Relaxed structures from a DFT study of an O vacancy near the interface of amorphous HfO2 on amorphous In3GaZn2O8

They can include metastable forms and reference structures, such as a clean host or a free molecule. Learned potentials proposed many of the starting structures, and made any amorphous part.

A periodic cell (Ga10Hf40In30O159Zn20, charge +1, net moment 1 μB), relaxed in HSE06:
259
Lattice="11 0 0 0 11 0 0 0 26.6804" pbc="T T T"
O 4.345 5.822 0.332
In 1.724 9.267 0.259
O 5.03 0.065 0.565
O 3.489 8.33 0.736
Ga 0.839 4.088 0.761
O 10.522 5.41 0.92
In 9.646 1.842 0.956
O 0.433 7.791 1.109
Zn 5.044 1.908 1.175
O 7.049 5.346 1.425
Zn 6.91 7.427 1.434
O 7.422 9.697 1.481
O 8.87 7.382 1.568
In 9.612 9.422 1.788
O 0.628 2.602 1.923
O 0.711 10.217 1.9
In 1.906 0.948 2
O 1.955 5.074 1.973
In 4.837 9.563 1.993
In 3.667 6.565 2.111
Zn 7.217 0.45 2.285
Zn 5.958 4.165 2.437
In 8.912 5.286 2.351
Ga 0.737 6.468 2.397
O 9.25 0.43 2.476
O 6.496 2.328 2.476
O 3.582 2.127 2.581
O 9.205 3.227 2.761
O 5.379 7.669 2.765
O 3.102 10.423 3.03
Zn 3.044 3.864 3.258
O 2.117 7.363 3.276
O 4.621 5.071 3.431
O 5.738 10.779 3.563
O 10.498 6.001 3.654
In 1.488 9.241 3.692
O 10.238 9.117 3.883
Zn 4.152 0.819 4.011
Zn 7.79 2.461 3.953
In 0.034 3.336 3.998
O 7.897 5.664 4.233
O 0.718 1.243 4.293
In 9.932 0.141 4.517
In 9.198 7.415 4.637
In 5.751 6.615 4.662
O 1.886 3.932 4.77
O 8.007 0.705 4.924
O 7.25 8.139 4.862
In 6.593 9.984 5.295
O 7.083 3.146 5.638
O 9.821 3.704 5.611
O 3.787 6.887 5.658
O 1.792 9.294 5.745
Ga 8.097 4.678 5.833
In 1.604 0.967 6.231
In 2.573 5.254 6.2
O 6.301 5.528 6.332
O 4.69 9.656 6.285
O 9.857 7.861 6.542
Ga 3.293 8.443 6.488
O 10.642 10.995 6.505
Zn 5.468 3.568 6.798
O 5.423 1.516 6.894
In 7.532 1.461 6.917
Zn 0.24 9.126 6.942
O 7.412 10.386 7.169
Ga 4.528 0.062 7.495
O 3.807 4.234 7.458
O 8.783 5.239 7.481
O 0.984 5.47 7.46
In 10.575 3.906 7.622
O 2.739 0.226 7.86
O 0.841 2.167 7.872
Ga 9.137 6.969 7.93
O 9.053 2.292 8.011
Zn 6.337 6.008 8.15
O 2.762 8.076 8.229
In 10.266 0.578 8.516
O 7.529 7.503 8.731
O 6.299 4.016 8.759
O 0.388 9.726 8.836
Zn 1.437 6.668 8.94
In 7.064 9.601 9.016
O 5.078 10.451 9.17
Zn 2.117 1.877 9.297
O 10.385 6.99 9.296
In 4.277 4.417 9.491
In 2.444 9.699 9.535
O 7.315 1.266 9.657
In 8.027 3.368 9.685
O 8.996 10.02 9.744
O 3.96 2.401 9.843
O 10.035 4.2 9.773
O 5.251 6.356 9.814
Zn 5.482 1.295 9.892
O 2.627 5.623 10.207
Ga 10.43 8.771 10.247
O 10.394 1.175 10.486
O 2.249 0.405 10.702
O 1.291 8.046 10.703
Ga 9.769 5.868 10.762
In 6.973 7.024 10.952
O 6.54 9.056 11.04
O 7.984 5.235 11.133
In 3.754 7.131 11.096
In 8.505 0.57 11.228
O 1.619 2.941 11.152
O 9.1 7.637 11.322
O 3.596 9.124 11.383
In 10.582 2.998 11.564
O 8.484 2.682 11.737
Ga 5.151 10.017 11.726
Zn 0.694 0.35 11.821
In 3.437 1.91 11.896
O 5.33 0.846 11.98
O 4.014 4.043 12.081
In 2.001 4.768 12.07
O 10.849 5.212 12.148
O 10.741 9.66 12.075
O 5.393 6.749 12.531
In 1.266 8.286 12.777
Zn 8.025 4.18 12.884
O 7.965 10.678 12.985
O 2.588 6.58 13.104
In 9.082 8.781 13.08
O 10.814 1.487 13.152
Ga 4.946 5.078 13.244
O 2.614 0.996 13.565
O 5.194 9.868 13.662
O 6.368 4.084 13.775
O 10.657 7.461 13.844
O 1.22 3.908 13.917
Zn 5.842 7.998 14.019
O 7.704 7.767 14.133
Hf 6.403 0.406 14.295
Hf 10.946 5.546 14.348
O 9.182 4.556 14.4
Zn 3.334 10.378 14.374
O 2.243 8.757 14.582
Zn 9.823 0.713 14.738
Hf 1.19 2.027 14.685
O 4.317 5.312 14.985
O 5.22 1.907 15.07
Hf 3.104 6.998 15.322
O 8.107 0.401 15.408
O 0.519 10.938 15.399
Zn 8.294 6.735 15.592
O 10.45 2.429 15.667
O 4.864 7.99 15.684
Hf 5.827 3.909 15.76
O 1.47 5.886 15.773
O 2.47 2.373 16.224
O 9.998 5.94 16.228
O 5.87 10.755 16.177
O 3.127 10.706 16.315
O 7.486 2.785 16.357
Hf 9.251 3.858 16.434
O 6.958 5.446 16.381
Hf 1.366 9.732 16.727
Hf 4.342 1.223 16.854
O 7.638 7.935 17.085
O 2.417 7.823 17.185
Hf 5.808 8.923 17.224
Hf 7.804 0.925 17.349
O 4.679 3.38 17.32
O 10.778 8.288 17.392
O 0.14 4.12 17.583
Hf 0.644 6.41 17.612
O 9.484 10.699 17.692
Hf 2.018 3.324 17.906
O 9.243 2.098 18.249
O 8.645 4.667 18.205
O 5.952 1.275 18.323
Hf 7.097 6.023 18.358
O 5.314 7.396 18.449
Hf 9.043 8.819 18.37
O 4.513 9.9 18.542
O 7.225 10.039 18.522
O 1.292 10.682 18.498
O 3.369 1.899 18.679
O 2.187 5.194 18.689
O 0.901 2.154 19.124
Hf 10.493 0.585 19.255
O 5.982 4.81 19.314
Hf 10.068 3.703 19.439
Hf 5.249 3.004 19.462
O 10.71 5.909 19.492
O 8.354 7.197 19.51
Hf 3.679 8.173 19.488
O 1.571 7.761 19.777
O 10.032 9.503 20.013
Hf 5.903 10.718 20.043
Hf 2.505 0.71 20.115
O 6.836 2.449 20.515
Hf 1.555 5.807 20.631
O 4.523 1.053 20.733
O 9.843 1.975 20.708
O 8.718 4.523 20.718
O 3.663 6.541 20.666
O 2.737 9.762 20.784
O 5.074 9.037 20.93
O 0.643 0.216 21.016
O 0.494 4.024 21.031
Hf 9.324 6.357 21.149
O 4.326 3.702 21.172
Hf 0.729 9.1 21.21
O 7.333 10.638 21.381
O 2.31 1.958 21.731
O 0.133 7.005 21.872
Hf 7.504 3.504 22.003
Hf 0.324 2.179 22.099
O 8.068 7.618 22.107
Hf 4.408 5.504 22.267
O 6.428 5.224 22.401
O 2.269 5.652 22.536
Hf 3.909 9.177 22.647
Hf 4.167 2.169 22.679
Hf 8.233 9.532 22.667
O 1.979 8.584 22.841
O 10.247 9.417 22.801
O 4.231 0.07 23.145
O 8.879 5.368 23.07
O 6.21 2.374 23.264
O 8.913 2.634 23.28
O 4.802 7.402 23.29
O 0.612 0.705 23.729
O 4.05 4.06 23.662
O 0.435 3.276 23.831
Hf 7.289 6.597 23.813
Hf 1.365 6.879 23.828
O 8.632 10.925 24.242
O 7.309 8.657 24.266
O 3.218 1.844 24.581
Hf 9.725 4.239 24.566
Hf 7.558 1.71 24.676
Hf 10.529 10.271 24.692
O 10.953 5.93 24.913
O 3.755 9.24 24.869
O 6.15 0.213 24.967
O 5.773 5.825 25.009
O 2.828 6.332 25.047
O 0.602 8.529 25.241
Hf 4.141 0.155 25.303
Hf 1.182 1.921 25.277
O 8.036 3.521 25.482
O 8.448 6.245 25.477
Hf 3.853 4.373 25.628
Hf 4.51 7.424 25.602
Hf 7.32 9.909 26.08
O 10.862 0.587 26.196
O 10.6 3.14 26.219
O 9.316 9.171 26.221
O 2.167 3.539 26.287
Zn 6.764 4.697 26.317
Hf 10.049 7.133 26.367
O 2.39 0.332 26.543
O 5.242 3.228 26.474
O 6.069 8.325 26.55
O 7.979 0.973 26.624

A periodic cell (Ga10Hf40In30O159Zn20, charge +1, net moment 1 μB), relaxed in HSE06:
259
Lattice="11 0 0 0 11 0 0 0 26.6804" pbc="T T T"
O 4.34 5.811 0.332
In 1.72 9.254 0.254
O 5.024 0.064 0.559
O 3.483 8.317 0.733
Ga 0.838 4.077 0.766
O 10.523 5.402 0.929
In 9.65 1.833 0.956
O 0.429 7.783 1.112
Zn 5.035 1.909 1.162
O 7.045 5.338 1.425
Zn 6.908 7.416 1.432
O 7.421 9.683 1.477
O 8.868 7.369 1.574
In 9.604 9.411 1.79
O 0.621 2.589 1.929
O 0.702 10.213 1.894
In 1.908 0.939 1.968
O 1.952 5.06 1.982
In 4.844 9.547 1.973
In 3.663 6.556 2.111
Zn 7.214 0.46 2.229
Zn 5.947 4.161 2.429
In 8.906 5.272 2.353
Ga 0.732 6.455 2.396
O 9.245 0.423 2.479
O 6.485 2.326 2.476
O 3.572 2.125 2.558
O 9.198 3.215 2.772
O 5.378 7.657 2.768
O 3.101 10.411 3.001
Zn 3.037 3.851 3.268
O 2.11 7.354 3.276
O 4.616 5.06 3.435
O 5.747 10.776 3.538
O 10.498 5.978 3.661
In 1.485 9.236 3.677
O 10.233 9.107 3.883
Zn 4.146 0.803 3.971
Zn 7.773 2.448 3.954
In 0.027 3.332 4.007
O 7.892 5.633 4.241
O 0.721 1.24 4.314
In 9.935 0.133 4.515
In 9.211 7.392 4.647
In 5.752 6.592 4.663
O 1.884 3.915 4.787
O 8.007 0.697 4.93
O 7.261 8.108 4.855
In 6.614 9.959 5.252
O 9.804 3.671 5.624
O 7.051 3.115 5.661
O 3.788 6.875 5.654
O 1.782 9.296 5.729
Ga 8.089 4.655 5.845
In 1.583 0.973 6.245
In 2.577 5.242 6.215
O 4.682 9.656 6.211
O 6.307 5.522 6.351
O 10.624 -0.001 6.518
O 9.864 7.864 6.547
Ga 3.28 8.436 6.463
In 7.57 1.443 6.921
Zn 5.484 3.597 6.851
Zn 0.246 9.133 6.953
O 7.356 10.377 7.154
O 5.475 1.563 7.268
Ga 4.528 0.003 7.458
O 3.814 4.25 7.492
O 8.793 5.245 7.477
O 0.987 5.47 7.469
In 10.573 3.91 7.638
O 2.749 0.221 7.817
O 0.848 2.173 7.889
Ga 9.147 6.974 7.94
O 9.058 2.293 8.036
Zn 6.342 6.03 8.169
O 2.764 8.091 8.21
In 10.279 0.578 8.543
O 7.542 7.514 8.738
O 6.306 4.033 8.807
O 0.414 9.736 8.842
Zn 1.45 6.681 8.946
In 7.067 9.619 9.031
O 5.055 10.43 9.165
Zn 2.098 1.924 9.343
O 10.403 6.999 9.301
Zn 5.485 1.426 9.482
In 4.279 4.454 9.534
In 2.481 9.716 9.534
O 7.314 1.255 9.694
In 8.036 3.367 9.72
O 9.012 10.033 9.731
O 10.041 4.209 9.784
O 5.254 6.392 9.823
O 3.958 2.43 9.864
O 2.631 5.649 10.227
Ga 10.451 8.786 10.253
O 10.404 1.181 10.507
O 2.275 0.424 10.694
O 1.323 8.063 10.709
Ga 9.78 5.88 10.774
In 6.983 7.043 10.97
O 6.561 9.08 11.047
O 7.995 5.253 11.148
In 3.757 7.165 11.122
In 8.507 0.575 11.248
O 1.637 2.944 11.172
O 9.119 7.653 11.322
O 3.627 9.165 11.386
In 10.596 3.007 11.582
Ga 5.182 10.073 11.717
Zn 0.73 0.365 11.834
O 8.499 2.693 11.754
In 3.526 1.902 11.899
O 5.399 0.866 12.147
O 4.036 4.061 12.075
In 2.018 4.771 12.088
O 10.761 9.671 12.075
O 10.862 5.222 12.157
O 5.401 6.758 12.535
In 1.271 8.295 12.787
Zn 8.03 4.192 12.896
O 7.988 10.664 12.996
O 2.6 6.596 13.114
In 9.096 8.787 13.088
O 10.819 1.495 13.157
Ga 4.96 5.091 13.25
O 2.616 0.995 13.545
O 5.196 9.842 13.671
O 6.375 4.093 13.789
O 1.228 3.918 13.927
O 10.666 7.469 13.852
Zn 5.857 8.003 14.027
O 7.717 7.739 14.112
Hf 6.373 0.422 14.252
O 9.188 4.563 14.408
Hf 10.952 5.553 14.36
Zn 3.344 10.378 14.362
O 2.239 8.763 14.601
Zn 9.815 0.729 14.737
Hf 1.198 2.027 14.682
O 4.313 5.315 14.985
O 5.21 1.924 15.086
Hf 3.112 7.004 15.333
O 8.087 0.452 15.385
O 0.513 10.945 15.393
Zn 8.291 6.731 15.594
O 10.461 2.441 15.668
O 4.871 7.986 15.691
Hf 5.819 3.914 15.77
O 1.473 5.899 15.787
O 2.47 2.375 16.225
O 10 5.945 16.237
O 5.866 10.764 16.173
O 3.124 10.712 16.305
O 7.481 2.809 16.375
Hf 9.255 3.86 16.44
O 6.943 5.461 16.388
Hf 1.367 9.737 16.713
Hf 4.34 1.224 16.854
O 7.638 7.948 17.076
O 2.435 7.831 17.209
Hf 5.808 8.938 17.221
Hf 7.792 0.932 17.329
O 4.665 3.396 17.333
O 10.783 8.294 17.388
O 0.142 4.126 17.59
Hf 0.644 6.418 17.623
O 9.474 10.704 17.676
Hf 2.02 3.327 17.906
O 9.244 2.102 18.24
O 8.642 4.674 18.209
O 5.948 1.282 18.323
Hf 7.089 6.031 18.36
O 5.314 7.405 18.449
Hf 9.041 8.825 18.36
O 4.505 9.909 18.54
O 7.222 10.044 18.524
O 1.289 10.687 18.488
O 3.366 1.901 18.681
O 2.185 5.197 18.697
O 0.9 2.156 19.123
Hf 10.488 0.589 19.242
O 5.983 4.815 19.325
Hf 10.062 3.704 19.437
Hf 5.245 3.008 19.459
O 10.703 5.907 19.498
O 8.353 7.204 19.507
Hf 3.662 8.173 19.464
O 1.552 7.756 19.771
O 10.027 9.511 20.004
Hf 5.9 10.721 20.042
Hf 2.5 0.707 20.108
O 6.829 2.447 20.519
Hf 1.547 5.806 20.632
O 4.518 1.054 20.734
O 9.836 1.972 20.703
O 8.715 4.521 20.724
O 3.652 6.554 20.667
O 2.728 9.755 20.774
O 5.068 9.041 20.923
O 0.638 0.216 21.009
O 0.49 4.021 21.033
Hf 9.317 6.357 21.144
O 4.316 3.702 21.168
Hf 0.72 9.1 21.203
O 7.324 10.64 21.389
O 2.305 1.953 21.73
O 0.124 7.003 21.877
Hf 7.499 3.5 22.003
Hf 0.32 2.175 22.09
O 8.06 7.615 22.108
Hf 4.402 5.503 22.257
O 6.421 5.22 22.402
O 2.265 5.649 22.536
Hf 3.905 9.17 22.633
Hf 4.162 2.166 22.672
Hf 8.224 9.529 22.668
O 1.972 8.581 22.836
O 10.237 9.417 22.799
O 4.224 0.062 23.141
O 8.873 5.364 23.075
O 6.205 2.371 23.27
O 8.905 2.627 23.283
O 4.797 7.396 23.288
O 0.607 0.698 23.725
O 4.045 4.059 23.657
O 0.429 3.269 23.828
Hf 7.285 6.589 23.81
Hf 1.359 6.877 23.825
O 7.303 8.649 24.27
O 8.625 10.918 24.253
O 3.214 1.84 24.576
Hf 9.72 4.232 24.565
Hf 7.55 1.707 24.678
Hf 10.526 10.265 24.689
O 10.949 5.924 24.915
O 3.75 9.232 24.866
O 6.147 0.204 24.965
O 5.769 5.822 25.01
O 2.821 6.327 25.048
O 0.597 8.522 25.24
Hf 4.137 0.147 25.293
Hf 1.177 1.918 25.268
O 8.037 3.512 25.49
O 8.442 6.238 25.482
Hf 3.848 4.366 25.622
Hf 4.503 7.416 25.596
Hf 7.317 9.896 26.073
O 10.856 0.585 26.192
O 10.601 3.137 26.221
O 9.314 9.161 26.223
O 2.168 3.527 26.291
Zn 6.763 4.694 26.312
Hf 10.045 7.124 26.369
O 2.384 0.319 26.532
O 5.245 3.222 26.461
O 7.966 0.967 26.639
O 6.057 8.322 26.555

A periodic cell (Ga10Hf40In30O159Zn20), relaxed in HSE06:
259
Lattice="11 0 0 0 11 0 0 0 26.6804" pbc="T T T"
O 4.34 5.799 0.333
In 1.727 9.244 0.26
O 5.038 0.04 0.55
O 3.491 8.309 0.736
Ga 0.846 4.061 0.774
O 10.536 5.394 0.934
In 9.654 1.818 0.964
O 0.427 7.783 1.116
Zn 5.07 1.882 1.168
O 7.048 5.33 1.432
Zn 6.917 7.421 1.436
O 7.454 9.674 1.473
O 8.877 7.358 1.573
In 9.627 9.403 1.791
In 1.943 0.934 1.937
O 0.633 2.57 1.936
O 0.715 10.215 1.901
O 1.956 5.048 1.994
In 4.835 9.551 1.996
In 3.671 6.541 2.114
Zn 7.22 0.411 2.318
Zn 5.953 4.145 2.437
In 8.911 5.275 2.358
Ga 0.741 6.452 2.398
O 9.252 0.416 2.494
O 3.592 2.118 2.548
O 6.515 2.316 2.475
O 9.214 3.219 2.786
O 5.383 7.648 2.766
O 3.104 10.423 2.997
Zn 3.048 3.83 3.286
O 2.12 7.357 3.268
O 4.622 5.051 3.441
O 5.754 10.737 3.546
O 10.512 5.974 3.668
In 1.511 9.242 3.702
O 10.253 9.104 3.885
Zn 4.117 0.83 4.049
Zn 7.782 2.452 3.968
In 0.028 3.361 4.022
O 7.908 5.641 4.243
O 0.68 1.274 4.368
In 9.923 0.117 4.533
In 5.757 6.603 4.665
In 9.229 7.395 4.668
O 1.893 3.928 4.806
O 7.996 0.689 4.941
O 7.276 8.112 4.859
In 6.606 9.945 5.315
O 7.077 3.12 5.671
O 9.82 3.687 5.654
O 3.807 6.905 5.675
O 1.81 9.288 5.751
Ga 8.102 4.668 5.85
In 2.585 5.272 6.237
In 1.45 1.069 6.302
O 6.311 5.535 6.348
O 4.727 9.693 6.301
Ga 4.177 0.511 6.496
Ga 3.34 8.478 6.512
O 10.59 10.997 6.549
O 9.88 7.911 6.553
In 7.57 1.434 6.943
Zn 5.517 3.634 6.865
Zn 0.297 9.14 7
O 7.41 10.371 7.201
O 5.481 1.58 7.28
O 3.822 4.25 7.488
O 8.799 5.309 7.455
O 1.007 5.502 7.503
O 2.8 0.345 7.742
In 10.549 3.969 7.683
O 0.805 2.231 7.939
Ga 9.117 7.045 7.942
O 9.032 2.297 8.074
Zn 6.34 6.071 8.167
O 2.802 8.121 8.245
In 10.236 0.547 8.585
O 7.508 7.563 8.732
O 6.317 4.085 8.791
O 0.496 9.776 8.871
Zn 1.454 6.723 8.994
In 6.989 9.672 9.077
Zn 5.309 1.262 9.251
O 10.377 7.014 9.284
Zn 2.08 2.004 9.382
In 4.299 4.462 9.539
In 2.677 9.845 9.45
O 4.929 10.361 9.592
O 7.196 1.203 9.684
In 7.98 3.336 9.74
O 9.021 10.02 9.723
O 10 4.221 9.793
O 5.25 6.421 9.825
O 3.965 2.454 9.872
O 2.654 5.638 10.241
Ga 10.51 8.788 10.261
O 10.366 1.188 10.527
O 2.291 0.462 10.684
O 1.283 7.965 10.719
Ga 9.774 5.898 10.777
In 6.986 7.058 10.984
In 3.746 7.186 11.118
O 6.608 9.079 11.134
In 8.446 0.567 11.227
O 1.612 2.958 11.18
O 7.982 5.264 11.159
O 9.138 7.657 11.326
In 10.567 3.017 11.585
O 3.517 9.145 11.559
Ga 5.123 10.12 11.554
O 8.456 2.688 11.749
Zn 0.739 0.381 11.816
In 3.566 1.912 11.906
O 4.024 4.055 12.107
In 2.01 4.776 12.097
O 10.805 9.678 12.077
O 5.411 0.869 12.235
O 10.846 5.212 12.163
O 5.385 6.748 12.537
In 1.325 8.317 12.777
Zn 8.024 4.211 12.895
O 8.047 10.687 13.017
In 9.122 8.791 13.081
O 10.822 1.514 13.15
O 2.587 6.579 13.169
Ga 4.95 5.095 13.267
O 2.608 1 13.537
O 5.194 9.844 13.672
O 6.374 4.1 13.796
O 1.229 3.93 13.946
O 10.695 7.484 13.852
Zn 5.863 8.037 13.981
O 7.726 7.747 14.1
Hf 6.357 0.405 14.211
Zn 3.363 10.368 14.325
O 9.186 4.588 14.407
Hf 10.963 5.575 14.365
Zn 9.792 0.736 14.695
Hf 1.194 2.031 14.674
O 2.23 8.765 14.652
O 4.312 5.301 15.009
O 5.214 1.921 15.098
Hf 3.127 6.995 15.344
O 8.079 0.454 15.384
O 0.497 10.954 15.39
Zn 8.285 6.72 15.571
O 10.449 2.445 15.658
O 4.891 7.971 15.678
Hf 5.821 3.898 15.77
O 1.48 5.909 15.816
O 2.465 2.374 16.225
O 10.004 5.948 16.245
O 5.87 10.763 16.187
O 3.125 10.718 16.286
O 7.486 2.809 16.386
Hf 9.257 3.865 16.432
O 6.954 5.449 16.388
Hf 1.376 9.74 16.675
Hf 4.347 1.212 16.848
O 7.644 7.937 17.071
Hf 5.814 8.931 17.202
Hf 7.789 0.92 17.314
O 4.665 3.392 17.342
O 2.479 7.827 17.259
O 10.797 8.291 17.384
O 0.143 4.119 17.596
Hf 0.649 6.417 17.638
O 9.473 10.691 17.671
Hf 2.023 3.319 17.905
O 9.251 2.085 18.243
O 8.643 4.661 18.217
O 5.95 1.274 18.327
Hf 9.045 8.814 18.347
Hf 7.089 6.023 18.353
O 5.315 7.394 18.438
O 4.501 9.897 18.531
O 7.225 10.027 18.525
O 1.294 10.681 18.474
O 3.368 1.893 18.681
O 2.188 5.186 18.71
O 0.903 2.145 19.125
Hf 10.493 0.574 19.228
O 5.986 4.809 19.33
Hf 10.06 3.686 19.432
Hf 3.635 8.153 19.407
Hf 5.247 2.998 19.451
O 10.699 5.886 19.507
O 8.357 7.193 19.503
O 1.525 7.732 19.762
O 10.027 9.497 20.001
Hf 5.902 10.701 20.033
Hf 2.503 0.687 20.094
O 6.829 2.444 20.522
Hf 1.544 5.789 20.636
O 4.521 1.04 20.73
O 9.841 1.952 20.704
O 8.724 4.505 20.734
O 3.641 6.561 20.665
O 2.726 9.729 20.752
O 5.074 9.032 20.912
O 0.645 0.199 21.003
O 0.494 4.003 21.038
Hf 9.316 6.345 21.139
O 4.312 3.692 21.162
Hf 0.719 9.085 21.194
O 7.324 10.632 21.389
O 2.31 1.933 21.724
O 0.122 6.987 21.884
Hf 7.497 3.492 22.004
Hf 0.326 2.159 22.08
O 8.059 7.605 22.105
Hf 4.402 5.494 22.241
O 6.421 5.212 22.401
O 2.269 5.636 22.539
Hf 3.914 9.149 22.607
Hf 4.165 2.151 22.662
Hf 8.227 9.52 22.663
O 1.978 8.567 22.827
O 10.243 9.404 22.797
O 4.226 0.043 23.132
O 8.872 5.359 23.082
O 6.206 2.36 23.27
O 8.908 2.62 23.283
O 4.806 7.382 23.283
O 0.613 0.685 23.723
O 4.052 4.051 23.652
O 0.43 3.254 23.827
Hf 7.284 6.584 23.81
Hf 1.365 6.87 23.823
O 8.634 10.91 24.245
O 7.308 8.643 24.269
O 3.22 1.827 24.571
Hf 9.725 4.222 24.562
Hf 7.558 1.698 24.675
Hf 10.532 10.254 24.685
O 10.954 5.914 24.915
O 3.757 9.216 24.861
O 6.155 0.196 24.959
O 5.774 5.811 25.015
O 2.827 6.319 25.048
O 0.608 8.512 25.24
Hf 4.147 0.129 25.281
Hf 1.181 1.91 25.262
O 8.041 3.507 25.487
O 8.443 6.237 25.486
Hf 3.859 4.352 25.619
Hf 4.51 7.408 25.599
Hf 7.324 9.895 26.079
O 10.867 0.574 26.191
O 10.605 3.127 26.227
O 9.324 9.151 26.216
O 2.174 3.517 26.29
Zn 6.769 4.685 26.32
Hf 10.048 7.114 26.366
O 2.394 0.304 26.523
O 5.252 3.21 26.465
O 7.986 0.959 26.623
O 6.068 8.313 26.554
